Relaxed structures from a DFT study of these cases:
- MoOF4 adsorbed on a full inhibitor layer of (dimethylamino)trimethylsilane (bound by SiMe3(NMe2) + H* → SiC3H9* + C2H7N; 2.8 per nm²) on amorphous SiO2 with 4.1 OH per nm²
- the reaction MoOF4 → MoOF3* + F* at a full inhibitor layer of (dimethylamino)trimethylsilane (bound by SiMe3(NMe2) + H* → SiC3H9* + C2H7N; 2.8 per nm²) on amorphous SiO2 with 4.1 OH per nm²
- the reaction O-[C3H9Si]* + MoOF4 → O-MoOF3* + [C3H9Si]F at a full inhibitor layer of (dimethylamino)trimethylsilane (bound by SiMe3(NMe2) + H* → SiC3H9* + C2H7N; 2.8 per nm²) on amorphous SiO2 with 4.1 OH per nm²
- the reaction O-H* + MoOF4 → O-MoOF3* + HF at a full inhibitor layer of (dimethylamino)trimethylsilane (bound by SiMe3(NMe2) + H* → SiC3H9* + C2H7N; 2.8 per nm²) on amorphous SiO2 with 4.1 OH per nm²
- MoOF4 adsorbed on a full inhibitor layer of (dimethylamino)trimethylsilane (bound by SiMe3(NMe2) + H* → SiC3H9* + C2H7N; 2.8 per nm²), less one molecule per cell, on amorphous SiO2 with 4.1 OH per nm²
- the reaction MoOF4 → MoOF3* + F* at a full inhibitor layer of (dimethylamino)trimethylsilane (bound by SiMe3(NMe2) + H* → SiC3H9* + C2H7N; 2.8 per nm²), less one molecule per cell, on amorphous SiO2 with 4.1 OH per nm²
- the reaction O-H* + MoOF4 → O-MoOF3* + HF at a full inhibitor layer of (dimethylamino)trimethylsilane (bound by SiMe3(NMe2) + H* → SiC3H9* + C2H7N; 2.8 per nm²), less one molecule per cell, on amorphous SiO2 with 4.1 OH per nm²
- the reaction O-[C3H9Si]* + MoOF4 → O-MoOF3* + [C3H9Si]F at a full inhibitor layer of (dimethylamino)trimethylsilane (bound by SiMe3(NMe2) + H* → SiC3H9* + C2H7N; 2.8 per nm²), less one molecule per cell, on amorphous SiO2 with 4.1 OH per nm²

They can include metastable forms and reference structures, such as a clean host or a free molecule. Learned potentials proposed many of the starting structures, and made any amorphous part.

A slab (C12F3H43MoO61Si33), relaxed in r2SCAN+rVV10 with the first 34 atoms held:
153
Lattice="12.0481 0 0 -0.1842 12.0409 0 0 0 35" pbc="T T F"
H 6.495 8.504 6
H 1.397 2.37 6.221
H 5.891 4.253 6.189
H 11.44 11.547 6.236
O 0.269 11.591 6.618
O 0.771 2.226 6.933
O 8.161 3.645 7.092
H 10.633 4.226 7.212
Si 6.606 3.958 7.436
Si 6.571 8.685 7.449
Si 0.771 0.764 7.654
O 7.192 10.182 7.743
H 2.94 4.14 7.884
Si 9.444 3.98 8.027
O 5.941 2.668 8.147
O 7.549 7.546 8.092
O 5.076 8.57 8.086
O 2.237 0.405 8.21
O 6.488 5.182 8.481
O 9.145 0.083 8.704
O 11.695 0.874 8.784
O 9.067 5.368 8.81
O 3.884 10.753 8.875
O 9.703 2.679 8.951
Si 7.654 6.183 8.968
Si 7.948 10.878 9.001
Si 3.326 0.06 9.346
Si 10.2 1.178 9.301
Si 4.285 9.267 9.312
O 8.806 9.659 9.647
O 2.968 8.441 9.835
O 6.863 11.426 10.101
O 5.329 9.28 10.562
O 2.308 11.819 10.685
Si 3.006 4.311 9.333
O 3.004 5.905 9.484
O 4.465 1.165 9.658
Si 5.351 2.516 9.653
O 4.372 3.746 9.988
O 1.788 3.632 10.161
O 7.325 6.448 10.535
Si 2.846 7.033 10.599
O 6.537 2.612 10.758
O 10.367 1.108 10.904
Si 9.215 9.471 11.209
O 1.421 6.799 11.349
O 10.698 10.022 11.451
O 11.751 3.304 11.607
O 4.134 7.048 11.601
O 9.053 3.169 11.68
Si 1.319 3.352 11.688
O 9.023 7.957 11.736
Si 7.126 11.471 11.706
Si 7.627 2.444 11.936
Si 10.467 2.378 11.926
Si 4.974 8.416 11.924
Si 7.668 7.094 11.974
Si 2.003 0.323 12.122
O 7.932 0.864 12.079
O 8.201 10.355 12.084
O 1.988 1.954 12.201
O 0.305 11.891 12.352
O 6.411 7.978 12.521
O 1.771 4.595 12.672
O 5.897 11.226 12.726
Si 1.252 6.142 12.836
Si 11.394 10.668 12.761
O 3.987 9.285 12.861
O 7.93 5.981 13.118
O 2.762 11.667 13.245
O 0.294 9.45 13.265
O 10.698 1.829 13.418
O 7.119 2.879 13.41
H 4.547 2.637 13.591
O 11.856 6.085 13.568
O 1.997 7.274 13.76
O 10.274 11.282 13.78
Si 3.393 10.339 13.936
O 9.683 4.334 14.154
Si 1.18 8.595 14.312
H 5.583 5.385 14.448
Si 8.815 5.668 14.42
Si 5.988 11.296 14.367
Si 10.215 0.713 14.484
H 3.152 3.179 14.498
C 4.081 2.609 14.576
O 6.218 0.798 14.782
H 3.83 1.578 14.816
Si 7.291 1.986 14.771
O 9.769 6.933 14.784
O 8.722 1.237 14.92
H 9.995 3.86 14.936
O 2.304 9.592 14.878
O 4.571 10.766 14.934
Si 11.349 6.663 15.024
O 7.196 10.457 14.989
H 3.958 5.499 15.092
H 1.181 2.47 15.194
C 4.991 5.266 15.361
O 0.099 8.042 15.377
O 11.087 0.672 15.809
O 7.957 5.407 15.797
O 6.745 2.997 15.949
Si 5.065 3.482 15.89
H 5.321 5.999 16.091
H 9.676 9.072 16.113
C 0.878 2.694 16.222
H 0.145 3.5 16.185
H 6.842 7.692 16.161
H 1.925 11.854 16.157
O 11.589 5.708 16.298
Si 7.457 10.031 16.59
F 9.464 3.434 16.654
H 5.446 8.601 16.748
H 9.83 10.725 16.72
H 1.759 3.054 16.753
H 2.515 5.469 16.771
C 9.276 9.791 16.83
Si 0.158 1.135 16.927
H 2.353 7.223 16.858
C 6.521 8.451 16.878
C 1.293 11.871 17.047
H 0.866 10.872 17.169
Mo 8.074 4.486 17.406
C 2.141 6.29 17.384
H 7.557 0.288 17.544
H 3.856 2.074 17.5
H 5.76 11.599 17.523
C 4.402 3.018 17.572
C 6.822 11.396 17.69
Si 0.331 6.055 17.751
H 9.464 9.407 17.835
H 2.125 0.018 17.907
H 6.688 8.052 17.882
H 11.75 8.457 17.885
H 3.726 3.777 17.971
F 6.397 5.045 17.957
H 5.208 2.886 18.293
O 9.01 5.5 18.333
H 2.722 6.296 18.31
C 11.304 1.25 18.548
H 10.447 1.922 18.489
F 7.859 3.01 18.521
C 11.669 7.585 18.534
H 0.809 3.809 18.71
H 6.939 11.112 18.74
H 10.928 0.255 18.806
H 10.621 7.446 18.803
H 11.148 4.21 18.874
C 0.109 4.62 18.91
H 11.947 1.581 19.365
H 0.175 7.796 19.454
H 0.285 4.965 19.933

A slab (C12H44O60Si33), relaxed in r2SCAN+rVV10 with the first 34 atoms held:
149
Lattice="12.0481 0 0 -0.1842 12.0409 0 0 0 27.5" pbc="T T F"
H 6.495 8.504 6
H 1.397 2.37 6.221
H 5.891 4.253 6.189
H 11.44 11.547 6.235
O 0.269 11.591 6.618
O 0.771 2.226 6.933
O 8.161 3.645 7.092
H 10.633 4.226 7.212
Si 6.606 3.958 7.436
Si 6.571 8.685 7.449
Si 0.771 0.764 7.654
O 7.192 10.182 7.743
H 2.94 4.14 7.884
Si 9.444 3.98 8.027
O 5.941 2.668 8.148
O 7.549 7.546 8.092
O 5.076 8.57 8.086
O 2.237 0.405 8.21
O 6.488 5.182 8.481
O 9.145 0.083 8.704
O 11.695 0.874 8.784
O 9.067 5.368 8.81
O 3.884 10.753 8.875
O 9.703 2.679 8.951
Si 7.654 6.183 8.968
Si 7.948 10.878 9
Si 3.326 0.06 9.347
Si 10.2 1.178 9.301
Si 4.285 9.267 9.312
O 8.806 9.659 9.647
O 2.968 8.441 9.835
O 6.863 11.426 10.101
O 5.329 9.28 10.562
O 2.308 11.819 10.685
Si 3.008 4.299 9.329
O 3.023 5.895 9.454
O 4.472 1.162 9.663
Si 5.358 2.517 9.659
O 4.372 3.742 9.989
O 1.794 3.607 10.154
O 7.299 6.458 10.515
Si 2.856 7.018 10.571
O 6.544 2.644 10.763
O 10.333 1.096 10.909
Si 9.212 9.49 11.213
O 1.414 6.772 11.275
O 10.683 10.049 11.503
O 11.747 3.25 11.581
O 4.145 7.029 11.574
Si 1.314 3.315 11.678
O 9.022 7.971 11.704
Si 7.109 11.477 11.719
O 9.048 3.176 11.77
Si 10.454 2.354 11.939
Si 7.689 7.079 11.942
Si 4.981 8.394 11.913
Si 7.599 2.465 11.976
Si 2.001 0.298 12.127
O 7.891 0.88 12.075
O 8.199 10.371 12.097
O 1.998 1.93 12.214
O 0.307 11.865 12.375
O 6.422 7.962 12.523
O 1.727 4.573 12.648
Si 1.182 6.113 12.748
Si 11.392 10.658 12.823
O 5.907 11.214 12.775
O 4.004 9.235 12.88
O 8.006 5.954 13.039
O 2.75 11.597 13.227
O 10.69 1.847 13.446
O 11.726 6.097 13.353
O 0.231 9.411 13.353
O 7.059 2.873 13.45
O 1.939 7.206 13.7
Si 3.358 10.271 13.943
O 10.341 11.304 13.9
Si 1.136 8.491 14.335
Si 5.916 11.322 14.419
Si 10.197 0.753 14.531
Si 8.334 6.151 14.628
H 6.655 7.601 14.739
O 6.072 0.845 14.805
O 8.644 1.132 14.826
Si 7.247 1.947 14.786
H 4.123 3.034 14.802
H 4.861 4.641 14.756
O 9.717 6.997 14.756
Si 11.253 6.533 14.87
O 2.28 9.493 14.872
H 1.893 0.716 15.005
O 4.509 10.741 14.951
O 7.099 10.517 15.144
O 7.093 6.958 15.308
C 4.401 3.897 15.412
O 8.642 4.791 15.402
O 0.091 7.826 15.372
H 1.464 2.307 15.621
H 7.962 4.178 15.735
H 3.478 4.329 15.808
O 10.943 0.892 15.94
C 1.682 1.277 15.917
O 11.528 5.344 15.903
O 6.995 2.884 16.084
H -0.118 10.213 16.084
H 9.686 9.508 16.182
H 2.598 1.278 16.51
Si 0.248 0.528 16.829
Si 5.556 3.426 16.791
H 8.722 8.18 16.814
Si 7.404 10.258 16.778
C 8.939 9.239 16.931
H 5.697 8.471 16.99
C 0.2 10.723 16.992
H 1.224 10.414 17.21
H 4.721 1.141 17.294
H 6.415 5.708 17.254
H 8.797 0.316 17.365
H 10.218 3.1 17.436
H 1.556 3.682 17.404
H 7.055 0.552 17.503
C 5.935 9.391 17.529
H 5.045 10.023 17.533
Si 11.598 5.168 17.554
H 1.987 5.374 17.663
C 7.678 11.878 17.66
C 6.023 4.879 17.846
H 11.606 10.36 17.797
C 4.865 2.066 17.857
H 9.286 4.507 17.932
C 1.281 4.588 17.945
H 9.38 9.395 17.918
C 10.243 3.997 18.057
H 0.023 7.55 18.094
H 10.343 7.213 18.175
H 3.896 2.371 18.262
H 5.143 5.243 18.384
C 11.331 6.807 18.397
C 0.065 1.2 18.554
H 0.153 2.28 18.628
H 6.771 4.596 18.59
H 6.16 9.116 18.563
H 5.523 1.853 18.701
H 7.728 11.676 18.734
H 11.149 0.908 18.976
H 1.409 4.397 19.013
H 10.333 3.693 19.103
H 0.846 0.755 19.179
H 11.398 6.679 19.481

A slab (C12F4H44MoO61Si33), relaxed in r2SCAN+rVV10 with the first 34 atoms held:
155
Lattice="12.0481 0 0 -0.1842 12.0409 0 0 0 35" pbc="T T F"
H 6.495 8.504 6
H 1.397 2.37 6.221
H 5.891 4.253 6.189
H 11.44 11.547 6.236
O 0.269 11.591 6.618
O 0.771 2.226 6.933
O 8.161 3.645 7.092
H 10.633 4.226 7.212
Si 6.606 3.958 7.436
Si 6.571 8.685 7.449
Si 0.771 0.764 7.654
O 7.192 10.182 7.743
H 2.94 4.14 7.884
Si 9.444 3.98 8.027
O 5.941 2.668 8.147
O 7.549 7.546 8.092
O 5.076 8.57 8.086
O 2.237 0.405 8.21
O 6.488 5.182 8.481
O 9.145 0.083 8.704
O 11.695 0.874 8.784
O 9.067 5.368 8.81
O 3.884 10.753 8.875
O 9.703 2.679 8.951
Si 7.654 6.183 8.968
Si 7.948 10.878 9.001
Si 3.326 0.06 9.346
Si 10.2 1.178 9.301
Si 4.285 9.267 9.312
O 8.806 9.659 9.647
O 2.968 8.441 9.835
O 6.863 11.426 10.101
O 5.329 9.28 10.562
O 2.308 11.819 10.685
Si 3.018 4.301 9.326
O 3.044 5.897 9.452
O 4.471 1.161 9.661
Si 5.36 2.514 9.658
O 4.378 3.74 9.991
O 1.801 3.611 10.144
O 7.288 6.476 10.506
Si 2.858 7.019 10.567
O 6.545 2.635 10.759
O 10.34 1.099 10.907
O 1.403 6.764 11.246
Si 9.205 9.483 11.215
O 11.737 3.282 11.54
O 10.681 10.025 11.509
O 4.128 7.04 11.59
O 9.043 3.182 11.744
Si 1.304 3.321 11.661
O 9.012 7.966 11.725
Si 7.113 11.484 11.724
Si 10.455 2.375 11.915
Si 7.667 7.088 11.939
Si 4.977 8.402 11.923
Si 7.599 2.465 11.974
Si 1.986 0.297 12.121
O 7.909 0.883 12.07
O 8.195 10.368 12.095
O 1.968 1.931 12.206
O 0.297 11.848 12.353
O 6.411 7.95 12.53
O 1.718 4.576 12.636
Si 1.176 6.115 12.72
Si 11.378 10.657 12.824
O 5.926 11.235 12.803
O 4.008 9.256 12.888
O 7.987 5.901 12.975
O 2.721 11.6 13.231
O 11.714 6.091 13.331
O 10.735 1.875 13.415
O 7.056 2.887 13.438
O 0.193 9.414 13.402
O 1.917 7.22 13.666
Si 3.356 10.288 13.95
O 10.33 11.325 13.885
Si 1.127 8.486 14.344
Si 5.922 11.38 14.448
Si 10.252 0.788 14.51
Si 8.557 5.713 14.459
O 9.145 4.226 14.653
O 6.137 0.902 14.822
O 8.712 1.18 14.834
Si 7.319 2.016 14.808
H 4.324 3.216 14.802
H 5.05 4.814 14.794
O 9.694 6.806 14.838
Si 11.287 6.477 14.868
O 2.279 9.484 14.876
O 4.493 10.812 14.943
H 9.95 4.151 15.183
O 7.072 10.577 15.235
H 1.903 0.172 15.301
C 4.574 4.071 15.439
F 7.315 5.991 15.426
O 0.085 7.774 15.374
H 3.628 4.48 15.797
O 11.543 5.222 15.843
H 5.589 7.026 15.815
O 11.112 0.947 15.857
H 11.213 10.024 16.032
O 7.091 2.92 16.117
O 4.922 7.64 16.165
C 1.818 0.475 16.345
H 2.132 1.517 16.4
F 2.598 6.466 16.443
H 9.049 8.7 16.557
Si 5.682 3.468 16.814
Si 0.082 0.187 16.937
H 7.505 7.936 16.931
Si 7.289 10.406 16.889
H 2.346 11.916 16.918
C 11.576 10.404 16.987
H 4.566 1.276 17.06
C 8.148 8.784 17.168
H 0.427 9.841 17.249
H 4.84 10.07 17.244
H 9.278 11.91 17.162
H 1.091 3.083 17.255
H 10.021 3.041 17.382
H 7.963 0.716 17.51
H 1.969 4.59 17.511
Si 11.599 4.968 17.503
Mo 3.748 7.409 17.574
C 8.294 11.798 17.602
C 4.825 2.097 17.729
H 9.162 4.557 17.665
H 6.622 5.649 17.696
O 2.902 8.824 17.746
H 10.815 10.172 17.736
C 1.103 4.012 17.824
C 5.663 10.523 17.785
C 10.066 3.995 17.915
H 5.403 11.571 17.934
C 6.175 4.735 18.087
H 0.389 7.227 18.094
H 10.676 7.182 18.116
H 3.898 2.469 18.176
H 8.435 8.695 18.219
C 11.577 6.614 18.367
H 5.448 1.707 18.538
C 11.84 0.858 18.65
H 11.938 1.937 18.729
H 6.922 4.273 18.739
H 5.333 4.998 18.733
H 8.422 11.595 18.671
F 3.106 6.216 18.846
F 5.135 7.619 18.793
H 5.742 10.058 18.77
H 1.23 3.768 18.881
H 10.849 0.581 19.01
H 10.024 3.771 18.985
H 0.527 0.408 19.324
H 11.59 6.474 19.451

A slab (C12F4H44MoO61Si33), relaxed in r2SCAN+rVV10 with the first 34 atoms held:
155
Lattice="12.0481 0 0 -0.1842 12.0409 0 0 0 35" pbc="T T F"
H 6.495 8.504 6
H 1.397 2.37 6.221
H 5.891 4.253 6.189
H 11.44 11.547 6.236
O 0.269 11.591 6.618
O 0.771 2.226 6.933
O 8.161 3.645 7.092
H 10.633 4.226 7.212
Si 6.606 3.958 7.436
Si 6.571 8.685 7.449
Si 0.771 0.764 7.654
O 7.192 10.182 7.743
H 2.94 4.14 7.884
Si 9.444 3.98 8.027
O 5.941 2.668 8.147
O 7.549 7.546 8.092
O 5.076 8.57 8.086
O 2.237 0.405 8.21
O 6.488 5.182 8.481
O 9.145 0.083 8.704
O 11.695 0.874 8.784
O 9.067 5.368 8.81
O 3.884 10.753 8.875
O 9.703 2.679 8.951
Si 7.654 6.183 8.968
Si 7.948 10.878 9.001
Si 3.326 0.06 9.346
Si 10.2 1.178 9.301
Si 4.285 9.267 9.312
O 8.806 9.659 9.647
O 2.968 8.441 9.835
O 6.863 11.426 10.101
O 5.329 9.28 10.562
O 2.308 11.819 10.685
Si 3.018 4.301 9.326
O 3.043 5.897 9.454
O 4.471 1.161 9.661
Si 5.359 2.514 9.658
O 4.377 3.74 9.991
O 1.801 3.611 10.144
O 7.288 6.476 10.507
Si 2.857 7.02 10.568
O 6.546 2.637 10.758
O 10.339 1.101 10.907
O 1.402 6.765 11.248
Si 9.205 9.483 11.215
O 11.737 3.284 11.538
O 10.682 10.024 11.509
O 4.128 7.042 11.591
O 9.044 3.183 11.743
Si 1.304 3.322 11.66
O 9.011 7.966 11.725
Si 7.113 11.485 11.724
Si 10.455 2.377 11.914
Si 7.665 7.09 11.939
Si 4.976 8.404 11.924
Si 7.599 2.466 11.972
Si 1.986 0.298 12.121
O 7.908 0.885 12.069
O 8.197 10.37 12.095
O 1.968 1.931 12.205
O 0.296 11.85 12.351
O 6.41 7.952 12.529
O 1.719 4.576 12.637
Si 1.177 6.115 12.723
Si 11.379 10.659 12.823
O 5.929 11.233 12.805
O 4.006 9.259 12.887
O 7.983 5.903 12.978
O 2.72 11.601 13.231
O 11.716 6.087 13.336
O 10.736 1.877 13.414
O 7.057 2.89 13.436
O 0.195 9.416 13.401
O 1.917 7.22 13.669
O 10.332 11.327 13.884
Si 3.356 10.291 13.95
Si 1.128 8.488 14.344
Si 5.924 11.381 14.449
Si 10.254 0.791 14.509
Si 8.554 5.718 14.461
O 9.143 4.232 14.656
O 6.139 0.904 14.818
O 8.714 1.182 14.832
Si 7.32 2.018 14.805
H 4.331 3.184 14.791
O 9.693 6.812 14.835
H 4.975 4.817 14.851
Si 11.285 6.48 14.871
O 2.279 9.487 14.876
O 4.493 10.815 14.944
H 9.939 4.157 15.201
O 7.071 10.58 15.241
H 1.923 0.204 15.309
F 7.314 6 15.43
O 0.086 7.777 15.374
C 4.541 4.022 15.463
H 3.579 4.371 15.842
H 5.63 7.035 15.844
O 11.114 0.952 15.855
O 11.535 5.232 15.857
H 11.247 10.031 16.027
O 7.092 2.92 16.114
O 4.956 7.642 16.195
C 1.826 0.502 16.353
H 2.132 1.547 16.417
F 2.629 6.459 16.439
H 9.066 8.716 16.508
Si 5.674 3.433 16.822
Si 0.088 0.201 16.937
Si 7.304 10.412 16.893
H 2.353 11.947 16.931
H 7.55 7.945 16.973
C 11.595 10.416 16.985
H 4.616 1.211 17.086
C 8.195 8.804 17.159
H 4.848 10.12 17.226
H 9.274 11.945 17.172
H 1.081 3.102 17.253
H 0.446 9.86 17.261
H 9.993 3.082 17.407
H 7.943 0.731 17.496
H 1.964 4.603 17.534
Si 11.597 4.989 17.517
Mo 3.761 7.405 17.584
C 8.286 11.822 17.601
C 4.867 2.04 17.748
H 9.158 4.607 17.715
H 6.576 5.632 17.686
O 2.926 8.828 17.74
H 10.825 10.18 17.723
C 1.095 4.023 17.835
C 5.685 10.486 17.81
C 10.058 4.031 17.946
C 6.138 4.718 18.087
H 0.406 7.246 18.078
H 10.694 7.21 18.139
H 5.458 11.518 18.08
H 3.942 2.388 18.216
H 8.533 8.74 18.197
C 11.597 6.64 18.372
H 5.519 1.669 18.543
C 11.834 0.868 18.648
H 11.944 1.945 18.734
H 5.281 4.978 18.714
H 5.753 9.911 18.735
H 8.403 11.628 18.673
H 6.881 4.282 18.761
F 5.134 7.589 18.823
H 1.215 3.764 18.889
F 3.078 6.235 18.857
H 10.834 0.601 18.993
H 10.032 3.8 19.015
H 0.505 0.405 19.331
H 11.635 6.504 19.456

A slab (C12H44O60Si33), relaxed in r2SCAN+rVV10 with the first 34 atoms held:
149
Lattice="12.0481 0 0 -0.1842 12.0409 0 0 0 27.5" pbc="T T F"
H 6.495 8.504 6
H 1.397 2.37 6.221
H 5.891 4.253 6.189
H 11.44 11.547 6.235
O 0.269 11.591 6.618
O 0.771 2.226 6.933
O 8.161 3.645 7.092
H 10.633 4.226 7.212
Si 6.606 3.958 7.436
Si 6.571 8.685 7.449
Si 0.771 0.764 7.654
O 7.192 10.182 7.743
H 2.94 4.14 7.884
Si 9.444 3.98 8.027
O 5.941 2.668 8.148
O 7.549 7.546 8.092
O 5.076 8.57 8.086
O 2.237 0.405 8.21
O 6.488 5.182 8.481
O 9.145 0.083 8.704
O 11.695 0.874 8.784
O 9.067 5.368 8.81
O 3.884 10.753 8.875
O 9.703 2.679 8.951
Si 7.654 6.183 8.968
Si 7.948 10.878 9
Si 3.326 0.06 9.347
Si 10.2 1.178 9.301
Si 4.285 9.267 9.312
O 8.806 9.659 9.647
O 2.968 8.441 9.835
O 6.863 11.426 10.101
O 5.329 9.28 10.562
O 2.308 11.819 10.685
Si 3.009 4.307 9.33
O 3.017 5.901 9.476
O 4.469 1.163 9.662
Si 5.356 2.517 9.656
O 4.371 3.741 9.991
O 1.787 3.62 10.15
O 7.354 6.454 10.531
Si 2.849 7.029 10.59
O 6.553 2.637 10.746
O 10.351 1.096 10.907
Si 9.201 9.503 11.214
O 1.405 6.78 11.303
O 10.673 10.093 11.442
O 11.76 3.265 11.606
O 4.129 7.045 11.6
O 9.058 3.185 11.747
Si 1.334 3.334 11.68
O 9.052 7.99 11.738
Si 7.106 11.5 11.712
Si 10.462 2.358 11.919
Si 5.004 8.393 11.926
Si 7.604 2.47 11.963
Si 7.73 7.073 11.975
Si 2.01 0.325 12.12
O 7.931 0.892 12.06
O 8.168 10.368 12.093
O 2.032 1.957 12.209
O 0.295 11.94 12.346
O 6.439 7.925 12.517
O 1.76 4.587 12.651
O 5.863 11.307 12.729
Si 1.202 6.12 12.782
Si 11.383 10.716 12.751
O 4.036 9.265 12.889
O 8.13 5.948 13.046
O 2.742 11.636 13.237
O 0.267 9.489 13.255
O 7.037 2.899 13.416
O 10.666 1.89 13.452
O 11.778 6.026 13.476
O 1.916 7.261 13.713
O 10.281 11.33 13.786
Si 3.381 10.314 13.935
H 10.039 3.775 14.179
Si 1.121 8.582 14.283
Si 5.913 11.4 14.376
Si 10.148 0.742 14.491
Si 8.66 5.587 14.537
H 4.089 2.974 14.653
O 9.284 4.094 14.68
O 6.078 0.909 14.799
O 8.622 1.172 14.836
Si 7.246 2.033 14.794
H 4.732 4.618 14.802
O 2.272 9.558 14.851
O 4.522 10.802 14.946
Si 11.397 6.533 15.006
O 9.796 6.664 14.994
O 7.135 10.573 14.983
H 1.634 1.528 15.169
O 0.012 8.002 15.305
C 4.275 3.791 15.354
O 7.436 5.64 15.581
H 9.529 8.935 15.641
H 3.305 4.13 15.725
O 10.925 0.751 15.874
H 0.947 2.979 15.909
H 7.289 4.76 15.963
C 1.355 1.988 16.124
O 6.914 2.957 16.085
O -0.034 5.568 16.145
H 6.441 7.755 16.062
H 2.902 6.455 16.198
C 9.264 9.527 16.515
Si 7.47 9.972 16.505
H 9.887 10.423 16.516
H 1.031 10.781 16.46
H 2.274 2.107 16.695
Si 5.387 3.274 16.752
C 6.339 8.533 16.821
H 5.298 8.866 16.836
H 2.297 7.955 16.902
Si 0.101 0.903 16.962
H 4.523 0.951 17.036
C 2.422 6.885 17.079
C 0.634 11.273 17.35
H 9.51 8.939 17.403
H 7.844 0.193 17.529
H 5.809 5.621 17.5
Si 0.814 6.046 17.52
C 4.769 1.791 17.687
H 6.56 8.073 17.788
H -0.118 10.617 17.795
C 7.14 11.302 17.768
H 6.072 11.511 17.845
H 3.123 6.779 17.911
H 1.845 3.836 18.012
C 5.624 4.657 17.975
H 11.601 8.124 17.96
H 1.459 11.372 18.063
H 3.875 2.062 18.256
H 10.812 2.516 18.28
H 5.521 1.464 18.408
C 11.335 1.582 18.492
C 1.203 4.542 18.538
C 11.779 7.196 18.506
H 4.717 4.748 18.579
H 6.451 4.446 18.658
H 10.811 6.741 18.732
H 10.588 0.856 18.828
H 7.482 10.972 18.753
H 0.305 4.014 18.853
H -0.015 1.748 19.315
H 1.732 4.867 19.438
H 0.211 7.45 19.454

A slab (C12H44O60Si33), relaxed in r2SCAN+rVV10 with the first 34 atoms held:
149
Lattice="12.0481 0 0 -0.1842 12.0409 0 0 0 27.5" pbc="T T F"
H 6.495 8.504 6
H 1.397 2.37 6.221
H 5.891 4.253 6.189
H 11.44 11.547 6.235
O 0.269 11.591 6.618
O 0.771 2.226 6.933
O 8.161 3.645 7.092
H 10.633 4.226 7.212
Si 6.606 3.958 7.436
Si 6.571 8.685 7.449
Si 0.771 0.764 7.654
O 7.192 10.182 7.743
H 2.94 4.14 7.884
Si 9.444 3.98 8.027
O 5.941 2.668 8.148
O 7.549 7.546 8.092
O 5.076 8.57 8.086
O 2.237 0.405 8.21
O 6.488 5.182 8.481
O 9.145 0.083 8.704
O 11.695 0.874 8.784
O 9.067 5.368 8.81
O 3.884 10.753 8.875
O 9.703 2.679 8.951
Si 7.654 6.183 8.968
Si 7.948 10.878 9
Si 3.326 0.06 9.347
Si 10.2 1.178 9.301
Si 4.285 9.267 9.312
O 8.806 9.659 9.647
O 2.968 8.441 9.835
O 6.863 11.426 10.101
O 5.329 9.28 10.562
O 2.308 11.819 10.685
Si 3.021 4.306 9.327
O 3.066 5.9 9.465
O 4.474 1.156 9.658
Si 5.362 2.508 9.665
O 4.373 3.73 9.994
O 1.785 3.641 10.141
O 7.3 6.46 10.515
Si 2.872 7.025 10.575
O 6.521 2.609 10.805
O 10.334 1.097 10.902
Si 9.19 9.459 11.212
O 1.423 6.784 11.262
O 10.67 10.009 11.457
O 11.722 3.29 11.551
O 4.127 7.058 11.612
O 9.029 3.16 11.735
Si 1.289 3.341 11.655
O 9.014 7.945 11.732
Si 7.108 11.465 11.722
Si 10.448 2.366 11.915
Si 4.98 8.419 11.935
Si 7.603 2.43 11.999
Si 7.671 7.06 11.963
Si 1.957 0.325 12.098
O 7.924 0.851 12.089
O 8.179 10.34 12.098
O 1.965 1.954 12.187
O 0.255 11.895 12.266
O 6.416 7.953 12.52
O 1.712 4.584 12.644
Si 1.188 6.127 12.727
Si 11.41 10.649 12.736
O 5.901 11.239 12.784
O 4.003 9.293 12.892
O 7.976 5.889 13.017
O 0.337 9.44 13.203
O 2.652 11.635 13.241
O 11.715 6.136 13.294
O 10.738 1.816 13.394
O 7.124 2.809 13.506
O 1.927 7.204 13.717
O 10.37 11.246 13.847
Si 3.314 10.332 13.934
Si 1.136 8.533 14.271
O 9.468 4.166 14.391
Si 5.907 11.286 14.433
Si 10.324 0.706 14.485
Si 8.648 5.576 14.454
Si 11.293 6.565 14.819
O 9.7 6.774 14.811
O 6.267 0.769 14.896
O 8.804 1.092 14.919
Si 7.404 1.909 14.852
H 5.792 7.356 14.928
O 2.257 9.521 14.877
O 4.422 10.89 14.939
H 4.241 2.994 14.955
H 10.21 4.065 14.998
O 6.914 10.26 15.148
H 4.814 4.649 15.212
O -0.009 7.95 15.259
O 7.538 5.52 15.622
C 4.447 3.752 15.716
H 4.421 8.217 15.655
O 11.282 0.844 15.761
C 5.433 7.848 15.831
H 7.418 4.6 15.915
O 11.761 5.435 15.881
O 7.13 2.842 16.155
H 3.496 4.003 16.194
H 8.865 8.298 16.294
Si 6.558 9.21 16.415
H 2.534 6.381 16.561
H 5.371 7.08 16.607
H 10.546 10.035 16.589
H 0.237 9.906 16.809
H 1.905 11.975 16.776
Si 5.673 3.129 16.97
H 4.772 0.823 17.099
C 8.168 8.58 17.08
Si 11.742 0.189 17.21
H 1.743 1.615 17.171
C 11.383 10.379 17.196
H 1.704 7.751 17.306
C 1.5 0.586 17.428
Si 0.318 5.673 17.431
C 1.888 6.679 17.392
H 4.721 10.49 17.536
H -0.015 3.246 17.738
H 7.995 7.694 17.697
H 8.64 9.339 17.709
C 5.067 1.593 17.812
H 1.696 3.662 17.761
H 6.444 5.341 17.833
C 5.709 10.117 17.808
H 10.768 7.48 17.975
C 0.706 3.983 18.09
H 11.229 10.004 18.212
H 6.308 10.955 18.171
C 6.066 4.412 18.262
H 2.452 6.513 18.314
H 9.614 0.414 18.404
H 4.191 1.837 18.42
C 11.033 6.516 18.416
H 1.83 0.405 18.455
C 10.6 0.876 18.518
H 5.824 1.177 18.479
H 10.463 1.955 18.456
H 10.125 5.908 18.451
H 5.585 9.421 18.644
H 5.161 4.646 18.829
H 6.809 4.035 18.97
H 0.701 3.967 19.183
H 11.356 6.697 19.444
H 10.958 0.636 19.522
